Relaxed surfaces of Zr4C2O3 (R-3m)

Miller indices refer to the conventional cell with roughly a = 3.4 Å, c = 33.6 Å. A slab's termination, or an adsorbate's site, needn't be the most stable one. Unless it was free, the lattice is the bulk crystal's, which may come from another functional.

A (0001) slab (2 C, 3 O and 4 Zr atoms), relaxed in r2SCAN:
9
Lattice="3.3543 0 0 -1.6772 2.9049 0 0 0 24.7724" pbc="T T F"
O 0 0 7.451
Zr 0 1.937 8.349
C 1.677 0.968 9.759
Zr 0 0 11.014
O 0 1.937 12.386
Zr 1.677 0.968 13.758
C 0 0 15.013
Zr 0 1.937 16.424
O 1.677 0.968 17.321
